Relaxed structures from a DFT study of SiMe2(NMe2)2 adsorbed on bare β-Mo2N(001)

They can include metastable forms and reference structures, such as a clean host or a free molecule. Learned potentials proposed many of the starting structures, and made any amorphous part.

A slab (C6H18Mo64N34Si), relaxed in r2SCAN+rVV10 with the first 48 atoms held:
123
Lattice="12.0144 0 0 0 12.0144 0 0 0 27" pbc="T T F"
Mo 3.004 0 5
Mo 9.011 0 5
Mo 0 3.004 5
Mo 6.007 3.004 5
Mo 3.004 6.007 5
Mo 9.011 6.007 5
Mo 0 9.011 5
Mo 6.007 9.011 5
N 4.505 1.502 5.111
N 10.513 1.502 5.111
N 1.502 4.505 5.111
N 7.509 4.505 5.111
N 4.505 7.509 5.111
N 10.513 7.509 5.111
N 1.502 10.513 5.111
N 7.509 10.513 5.111
Mo 0 0 5.221
Mo 6.007 0 5.221
Mo 3.004 3.004 5.221
Mo 9.011 3.004 5.221
Mo 0 6.007 5.221
Mo 6.007 6.007 5.221
Mo 3.004 9.011 5.221
Mo 9.011 9.011 5.221
Mo 1.502 1.502 6.975
Mo 7.509 1.502 6.975
Mo 4.505 4.505 6.975
Mo 10.513 4.505 6.975
Mo 1.502 7.509 6.975
Mo 7.509 7.509 6.975
Mo 4.505 10.513 6.975
Mo 10.513 10.513 6.975
N 3.004 0 7.085
N 9.011 0 7.085
N 0 3.004 7.085
N 6.007 3.004 7.085
N 3.004 6.007 7.085
N 9.011 6.007 7.085
N 0 9.011 7.085
N 6.007 9.011 7.085
Mo 4.505 1.502 7.196
Mo 10.513 1.502 7.196
Mo 1.502 4.505 7.196
Mo 7.509 4.505 7.196
Mo 4.505 7.509 7.196
Mo 10.513 7.509 7.196
Mo 1.502 10.513 7.196
Mo 7.509 10.513 7.196
N 10.515 10.513 9.043
N 1.497 1.49 9.063
N 7.51 1.498 9.08
N 4.498 4.499 9.09
N 10.517 4.508 9.083
N 1.502 7.519 9.068
N 7.514 7.514 9.083
N 4.501 10.516 9.07
Mo 6.003 0.001 9.182
Mo 2.994 2.991 9.192
Mo 9.008 3.007 9.189
Mo 0.003 6.014 9.18
Mo 6.008 6.008 9.189
Mo 2.992 9.021 9.179
Mo 9.034 9.035 9.181
Mo 12.01 11.988 9.153
Mo -0.001 3.001 9.302
Mo 6.005 3.003 9.306
Mo 3.008 6.015 9.308
Mo 9.011 6.007 9.303
Mo 6.005 9.003 9.3
Mo 12.011 9.022 9.32
Mo 3.002 12.011 9.307
Mo 9.019 12.006 9.322
Mo 4.524 1.513 10.957
Mo 10.518 1.521 10.96
Mo 1.504 4.515 10.973
Mo 7.511 4.503 10.972
Mo 4.502 7.511 10.977
Mo 10.493 7.48 10.957
Mo 1.514 10.539 11.047
Mo 7.494 10.503 10.967
Mo 7.514 1.493 11.065
Mo 1.537 1.566 11.058
Mo 4.515 4.521 11.076
Mo 10.505 4.492 11.072
Mo 1.483 7.484 11.057
Mo 7.474 7.481 11.069
Mo 4.545 10.514 11.057
Mo 10.504 10.469 11.132
N 12.005 0.029 11.249
N 3.014 8.996 11.316
N 8.983 8.98 11.318
N 6.014 0.008 11.376
N 3.03 3.03 11.38
N 8.999 3.003 11.374
N 6.004 5.999 11.381
N 12.004 5.993 11.356
H 2.618 0.637 13.328
H 0.844 0.825 13.416
H 9.255 0.25 13.521
H 10.962 0.706 13.487
N 10.563 10.619 13.507
N 1.579 10.828 13.451
H 11.464 7.695 13.599
H 1.199 7.858 13.586
H 3.675 10.692 13.587
H 8.523 10.128 13.711
C 1.697 0.253 13.788
H 9.592 8.739 13.828
H 2.856 9.143 13.78
C 10.245 0 13.91
C 2.798 10.198 14.025
C 0.285 8.186 14.1
C 9.484 9.785 14.105
Si 0.127 10.043 14.176
H 1.769 0.412 14.871
H 10.24 0.113 15.001
H 0.347 7.782 15.116
H 2.846 10.343 15.111
H 9.465 9.886 15.197
C 0.131 10.504 15.998
H 0.094 11.575 16.198
H 11.295 10.044 16.508
H 1.029 10.109 16.477

A slab (C6H18Mo64N34Si), relaxed in r2SCAN+rVV10 with the first 48 atoms held:
123
Lattice="12.0144 0 0 0 12.0144 0 0 0 27" pbc="T T F"
Mo 3.004 0 5
Mo 9.011 0 5
Mo 0 3.004 5
Mo 6.007 3.004 5
Mo 3.004 6.007 5
Mo 9.011 6.007 5
Mo 0 9.011 5
Mo 6.007 9.011 5
N 4.505 1.502 5.111
N 10.513 1.502 5.111
N 1.502 4.505 5.111
N 7.509 4.505 5.111
N 4.505 7.509 5.111
N 10.513 7.509 5.111
N 1.502 10.513 5.111
N 7.509 10.513 5.111
Mo 0 0 5.221
Mo 6.007 0 5.221
Mo 3.004 3.004 5.221
Mo 9.011 3.004 5.221
Mo 0 6.007 5.221
Mo 6.007 6.007 5.221
Mo 3.004 9.011 5.221
Mo 9.011 9.011 5.221
Mo 1.502 1.502 6.975
Mo 7.509 1.502 6.975
Mo 4.505 4.505 6.975
Mo 10.513 4.505 6.975
Mo 1.502 7.509 6.975
Mo 7.509 7.509 6.975
Mo 4.505 10.513 6.975
Mo 10.513 10.513 6.975
N 3.004 0 7.085
N 9.011 0 7.085
N 0 3.004 7.085
N 6.007 3.004 7.085
N 3.004 6.007 7.085
N 9.011 6.007 7.085
N 0 9.011 7.085
N 6.007 9.011 7.085
Mo 4.505 1.502 7.196
Mo 10.513 1.502 7.196
Mo 1.502 4.505 7.196
Mo 7.509 4.505 7.196
Mo 4.505 7.509 7.196
Mo 10.513 7.509 7.196
Mo 1.502 10.513 7.196
Mo 7.509 10.513 7.196
N 4.508 10.513 9.044
N 1.503 1.498 9.081
N 7.504 1.49 9.063
N 4.51 4.508 9.083
N 10.505 4.499 9.09
N 1.507 7.514 9.083
N 7.509 7.519 9.068
N 10.509 10.516 9.07
Mo 12.011 0.001 9.182
Mo 3 3.008 9.189
Mo 9 2.991 9.193
Mo 0 6.008 9.189
Mo 6.011 6.014 9.179
Mo 3.027 9.036 9.181
Mo 8.999 9.021 9.178
Mo 6.002 11.989 9.152
Mo 6.006 3.001 9.302
Mo 12.013 3.003 9.307
Mo 3.003 6.007 9.302
Mo 9.015 6.015 9.308
Mo 6.003 9.021 9.32
Mo 12.012 9.004 9.3
Mo 3.012 12.005 9.322
Mo 9.01 12.012 9.306
Mo 4.511 1.521 10.959
Mo 10.532 1.514 10.957
Mo 1.504 4.503 10.972
Mo 7.511 4.516 10.973
Mo 4.485 7.479 10.956
Mo 10.509 7.512 10.977
Mo 1.487 10.503 10.968
Mo 7.522 10.542 11.045
Mo 1.509 1.493 11.065
Mo 7.544 1.565 11.058
Mo 4.497 4.49 11.072
Mo 10.523 4.522 11.076
Mo 1.467 7.481 11.069
Mo 7.489 7.485 11.058
Mo 4.499 10.463 11.133
Mo 10.553 10.515 11.056
N 5.995 0.029 11.248
N 2.974 8.979 11.319
N 9.021 8.997 11.315
N 0.007 0.008 11.376
N 2.991 3.003 11.375
N 9.037 3.031 11.38
N 5.996 5.992 11.355
N 12.011 5.999 11.382
H 8.604 0.67 13.311
H 6.826 0.828 13.408
N 7.598 10.844 13.445
H 3.235 0.199 13.544
H 4.932 0.685 13.505
N 4.571 10.591 13.511
H 5.526 7.677 13.584
H 7.274 7.875 13.575
H 9.697 10.746 13.567
H 2.541 10.061 13.723
C 7.691 0.272 13.777
H 3.636 8.691 13.821
H 8.906 9.183 13.776
C 4.231 11.977 13.927
C 8.831 10.239 14.014
C 6.352 8.182 14.089
C 3.511 9.733 14.109
Si 6.162 10.036 14.172
H 7.767 0.436 14.858
H 4.229 0.068 15.019
H 6.421 7.773 15.102
H 8.885 10.392 15.098
H 3.498 9.823 15.201
C 6.167 10.491 15.996
H 6.123 11.561 16.198
H 5.323 10.024 16.509
H 7.07 10.102 16.471

A slab (C6H18Mo64N34Si), relaxed in r2SCAN+rVV10 with the first 48 atoms held:
123
Lattice="12.0144 0 0 0 12.0144 0 0 0 27" pbc="T T F"
Mo 3.004 0 5
Mo 9.011 0 5
Mo 0 3.004 5
Mo 6.007 3.004 5
Mo 3.004 6.007 5
Mo 9.011 6.007 5
Mo 0 9.011 5
Mo 6.007 9.011 5
N 4.505 1.502 5.111
N 10.513 1.502 5.111
N 1.502 4.505 5.111
N 7.509 4.505 5.111
N 4.505 7.509 5.111
N 10.513 7.509 5.111
N 1.502 10.513 5.111
N 7.509 10.513 5.111
Mo 0 0 5.221
Mo 6.007 0 5.221
Mo 3.004 3.004 5.221
Mo 9.011 3.004 5.221
Mo 0 6.007 5.221
Mo 6.007 6.007 5.221
Mo 3.004 9.011 5.221
Mo 9.011 9.011 5.221
Mo 1.502 1.502 6.975
Mo 7.509 1.502 6.975
Mo 4.505 4.505 6.975
Mo 10.513 4.505 6.975
Mo 1.502 7.509 6.975
Mo 7.509 7.509 6.975
Mo 4.505 10.513 6.975
Mo 10.513 10.513 6.975
N 3.004 0 7.085
N 9.011 0 7.085
N 0 3.004 7.085
N 6.007 3.004 7.085
N 3.004 6.007 7.085
N 9.011 6.007 7.085
N 0 9.011 7.085
N 6.007 9.011 7.085
Mo 4.505 1.502 7.196
Mo 10.513 1.502 7.196
Mo 1.502 4.505 7.196
Mo 7.509 4.505 7.196
Mo 4.505 7.509 7.196
Mo 10.513 7.509 7.196
Mo 1.502 10.513 7.196
Mo 7.509 10.513 7.196
N 4.509 10.514 9.04
N 1.504 1.498 9.084
N 7.505 1.488 9.07
N 4.51 4.505 9.083
N 10.512 4.504 9.087
N 1.51 7.511 9.074
N 7.502 7.517 9.075
N 10.503 10.515 9.075
Mo 12.007 0.007 9.185
Mo 3.003 3.003 9.189
Mo 9.009 2.998 9.182
Mo 0.008 6.011 9.187
Mo 6.005 6.014 9.192
Mo 3.02 9.023 9.151
Mo 8.993 9.025 9.186
Mo 5.997 11.983 9.202
Mo 6.005 2.999 9.3
Mo 12.011 3 9.308
Mo 3.006 6.003 9.302
Mo 9.018 6.013 9.301
Mo -0.001 9.008 9.295
Mo 6.018 9.034 9.332
Mo 3.025 12.011 9.322
Mo 9.003 12.007 9.317
Mo 4.503 1.519 10.982
Mo 10.526 1.512 10.957
Mo 1.504 4.503 10.972
Mo 7.51 4.515 10.969
Mo 4.499 7.493 10.959
Mo 10.514 7.508 10.974
Mo 1.48 10.509 10.956
Mo 1.512 1.488 11.071
Mo 7.526 1.568 11.051
Mo 4.506 4.492 11.072
Mo 10.506 4.51 11.073
Mo 1.457 7.47 11.062
Mo 7.529 7.476 11.06
Mo 4.519 10.482 11.127
Mo 7.513 10.527 11.073
Mo 10.573 10.499 11.059
N 6.011 0.037 11.322
N 2.967 9.005 11.261
N 9.031 9.002 11.325
N 0.002 0.014 11.385
N 2.994 3.006 11.374
N 9.024 3.018 11.382
N 6.008 6 11.374
N 12.002 5.988 11.379
H 3.803 8.185 13.312
H 5.633 1.413 13.424
H 5.585 8.298 13.351
H 8.09 0.73 13.539
N 4.559 10.157 13.479
H 9.42 11.589 13.549
H 2.461 9.989 13.611
N 7.508 10.686 13.556
H 9.088 9.295 13.688
C 4.659 8.702 13.767
H 3.063 11.645 13.759
H 7.497 8.577 13.897
C 3.254 10.611 14.038
C 8.422 11.789 13.952
C 8.105 9.452 14.132
Si 5.895 11.057 14.279
C 5.531 0.862 14.364
H 4.518 1.016 14.743
H 4.618 8.494 14.842
H 8.496 11.881 15.046
H 6.209 1.328 15.085
H 3.22 10.498 15.13
H 8.215 9.531 15.218
C 5.954 10.504 16.072
H 6.096 9.435 16.228
H 5.033 10.799 16.58
H 6.771 11.02 16.584

The free adsorbate (C6H18N2Si), relaxed in r2SCAN+rVV10:
27
C6H18N2Si
Si 0.068 -0.507 0.283
C 0.333 -0.75 2.119
H -0.512 -1.309 2.529
H 1.237 -1.319 2.349
H 0.388 0.201 2.654
C 0.092 -2.183 -0.549
H 1.08 -2.631 -0.413
H -0.089 -2.11 -1.624
H -0.638 -2.879 -0.131
C 1.274 1.051 -1.64
N 1.301 0.564 -0.276
C 2.616 0.666 0.318
H 1.95 0.486 -2.3
H 0.263 0.98 -2.044
H 1.583 2.103 -1.682
H 3.367 0.064 -0.218
H 2.6 0.337 1.356
H 2.967 1.706 0.303
C -1.687 1.614 0.311
N -1.429 0.251 -0.105
C -2.626 -0.436 -0.531
H -0.754 2.103 0.596
H -2.38 1.663 1.164
H -2.134 2.194 -0.507
H -2.395 -1.445 -0.871
H -3.103 0.096 -1.365
H -3.372 -0.512 0.274

A slab (C6H18Mo64N34Si), relaxed in rev-vdW-DF2 with the first 48 atoms held:
123
Lattice="12.0456 0 0 0 12.0456 0 0 0 27.0702" pbc="T T F"
Mo 3.012 0 5.013
Mo 9.034 0 5.013
Mo 0 3.012 5.013
Mo 6.023 3.012 5.013
Mo 3.012 6.023 5.013
Mo 9.034 6.023 5.013
Mo 0 9.034 5.013
Mo 6.023 9.034 5.013
N 4.517 1.506 5.124
N 10.54 1.506 5.124
N 1.506 4.517 5.124
N 7.529 4.517 5.124
N 4.517 7.529 5.124
N 10.54 7.529 5.124
N 1.506 10.54 5.124
N 7.529 10.54 5.124
Mo 0 0 5.235
Mo 6.023 0 5.235
Mo 3.012 3.012 5.235
Mo 9.034 3.012 5.235
Mo 0 6.023 5.235
Mo 6.023 6.023 5.235
Mo 3.012 9.034 5.235
Mo 9.034 9.034 5.235
Mo 1.506 1.506 6.993
Mo 7.529 1.506 6.993
Mo 4.517 4.517 6.993
Mo 10.54 4.517 6.993
Mo 1.506 7.529 6.993
Mo 7.529 7.529 6.993
Mo 4.517 10.54 6.993
Mo 10.54 10.54 6.993
N 3.012 0 7.103
N 9.034 0 7.103
N 0 3.012 7.103
N 6.023 3.012 7.103
N 3.012 6.023 7.103
N 9.034 6.023 7.103
N 0 9.034 7.103
N 6.023 9.034 7.103
Mo 4.517 1.506 7.215
Mo 10.54 1.506 7.215
Mo 1.506 4.517 7.215
Mo 7.529 4.517 7.215
Mo 4.517 7.529 7.215
Mo 10.54 7.529 7.215
Mo 1.506 10.54 7.215
Mo 7.529 10.54 7.215
N 1.508 1.502 9.105
N 7.526 1.496 9.092
N 4.52 4.518 9.107
N 10.535 4.514 9.112
N 1.51 7.532 9.105
N 7.527 7.538 9.096
N 4.52 10.539 9.073
N 10.536 10.543 9.097
Mo 12.044 0.001 9.203
Mo 3.008 3.013 9.209
Mo 9.029 3.005 9.21
Mo 0.001 6.024 9.209
Mo 6.025 6.026 9.202
Mo 9.022 9.046 9.207
Mo 3.03 9.055 9.2
Mo 6.018 12.018 9.198
Mo 6.021 3.009 9.321
Mo 12.044 3.01 9.325
Mo 3.013 6.024 9.322
Mo 9.038 6.029 9.326
Mo 6.021 9.046 9.339
Mo 12.044 9.028 9.319
Mo 3.021 12.038 9.342
Mo 9.031 12.041 9.327
Mo 4.521 1.528 11
Mo 10.554 1.514 10.998
Mo 1.507 4.515 11.012
Mo 7.531 4.524 11.011
Mo 4.501 7.502 10.995
Mo 10.539 7.527 11.016
Mo 1.492 10.532 11.006
Mo 1.508 1.499 11.098
Mo 7.554 1.562 11.088
Mo 4.511 4.511 11.103
Mo 10.547 4.526 11.106
Mo 1.477 7.503 11.099
Mo 7.515 7.505 11.089
Mo 10.579 10.541 11.09
Mo 7.541 10.562 11.096
Mo 4.516 10.508 11.17
N 6.016 0.031 11.3
N 2.99 9.009 11.333
N 9.048 9.019 11.344
N 0.006 0.007 11.392
N 3.001 3.014 11.388
N 9.054 3.031 11.397
N 6.017 6.011 11.377
N 12.043 6.014 11.395
H 8.661 0.608 13.404
H 4.961 0.702 13.544
H 6.877 0.805 13.496
N 4.548 10.637 13.545
N 7.606 10.826 13.505
H 3.239 0.25 13.567
H 7.19 7.835 13.633
H 9.711 10.666 13.643
H 5.427 7.688 13.655
H 2.494 10.151 13.735
H 3.566 8.746 13.845
H 8.868 9.113 13.819
C 7.733 0.219 13.864
C 4.234 12.035 13.961
C 3.46 9.798 14.133
C 8.82 10.175 14.077
C 6.276 8.175 14.156
Si 6.133 10.042 14.226
H 7.806 0.364 14.958
H 4.223 0.095 15.061
H 6.337 7.773 15.182
H 3.436 9.89 15.234
H 8.868 10.307 15.173
C 6.131 10.504 16.058
H 6.089 11.583 16.261
H 7.039 10.109 16.54
H 5.276 10.035 16.568

A slab (C6H18Mo64N34Si), relaxed in vdW-DF2 with the first 48 atoms held:
123
Lattice="12.3616 0 0 0 12.3616 0 0 0 27.7803" pbc="T T F"
Mo 3.091 0 5.144
Mo 9.271 0 5.144
Mo 0 3.091 5.144
Mo 6.181 3.091 5.144
Mo 3.091 6.181 5.144
Mo 9.271 6.181 5.144
Mo 0 9.271 5.144
Mo 6.181 9.271 5.144
N 4.635 1.545 5.259
N 10.817 1.545 5.259
N 1.545 4.635 5.259
N 7.726 4.635 5.259
N 4.635 7.726 5.259
N 10.817 7.726 5.259
N 1.545 10.817 5.259
N 7.726 10.817 5.259
Mo 0 0 5.372
Mo 6.181 0 5.372
Mo 3.091 3.091 5.372
Mo 9.271 3.091 5.372
Mo 0 6.181 5.372
Mo 6.181 6.181 5.372
Mo 3.091 9.271 5.372
Mo 9.271 9.271 5.372
Mo 1.545 1.545 7.177
Mo 7.726 1.545 7.177
Mo 4.635 4.635 7.177
Mo 10.817 4.635 7.177
Mo 1.545 7.726 7.177
Mo 7.726 7.726 7.177
Mo 4.635 10.817 7.177
Mo 10.817 10.817 7.177
N 3.091 0 7.29
N 9.271 0 7.29
N 0 3.091 7.29
N 6.181 3.091 7.29
N 3.091 6.181 7.29
N 9.271 6.181 7.29
N 0 9.271 7.29
N 6.181 9.271 7.29
Mo 4.635 1.545 7.404
Mo 10.817 1.545 7.404
Mo 1.545 4.635 7.404
Mo 7.726 4.635 7.404
Mo 4.635 7.726 7.404
Mo 10.817 7.726 7.404
Mo 1.545 10.817 7.404
Mo 7.726 10.817 7.404
N 7.718 1.526 9.348
N 7.723 7.741 9.347
N 4.639 10.816 9.33
N 1.548 1.539 9.361
N 4.639 4.638 9.358
N 10.812 4.631 9.368
N 1.553 7.734 9.358
N 10.808 10.819 9.351
Mo 12.358 0.003 9.455
Mo 3.086 3.092 9.457
Mo 9.268 3.082 9.458
Mo 0.003 6.185 9.46
Mo 6.183 6.187 9.452
Mo 3.114 9.297 9.453
Mo 9.254 9.289 9.465
Mo 6.176 12.322 9.471
Mo 6.179 3.088 9.603
Mo 12.36 3.089 9.616
Mo 3.087 6.177 9.608
Mo 9.279 6.189 9.611
Mo 6.187 9.293 9.643
Mo 12.358 9.262 9.607
Mo 3.103 12.354 9.639
Mo 9.266 12.356 9.623
Mo 4.648 1.575 11.307
Mo 10.828 1.554 11.308
Mo 1.549 4.63 11.32
Mo 7.726 4.643 11.312
Mo 4.611 7.694 11.298
Mo 10.809 7.731 11.324
Mo 1.529 10.801 11.311
Mo 1.55 1.533 11.409
Mo 7.763 1.627 11.391
Mo 4.631 4.629 11.409
Mo 10.821 4.648 11.416
Mo 1.506 7.684 11.407
Mo 7.713 7.687 11.393
Mo 7.734 10.83 11.416
Mo 10.876 10.828 11.398
Mo 4.644 10.785 11.489
N 6.185 0.049 11.628
N 3.065 9.243 11.634
N 0.01 0.013 11.709
N 3.08 3.093 11.693
N 9.297 3.118 11.711
N 6.172 6.167 11.688
N 12.353 6.168 11.708
N 9.287 9.258 11.651
H 3.407 0.213 14.02
H 8.836 0.461 13.993
H 7.19 8.03 14.027
N 4.678 10.868 14.031
H 5.124 0.614 14.064
H 7.085 0.692 14.078
N 7.737 11.004 14.057
H 2.595 10.435 14.163
H 9.849 10.77 14.159
H 5.459 7.893 14.266
H 3.611 9.004 14.253
H 8.972 9.249 14.281
C 7.913 0.09 14.443
C 4.37 12.292 14.446
C 3.527 10.039 14.569
C 8.963 10.291 14.584
C 6.361 8.364 14.659
Si 6.24 10.246 14.772
H 4.314 0.029 15.536
H 7.988 0.212 15.53
H 6.539 7.956 15.66
H 3.477 10.092 15.663
H 9.03 10.365 15.677
C 6.205 10.683 16.623
H 6.146 11.752 16.832
H 5.354 10.202 17.113
H 7.108 10.301 17.108
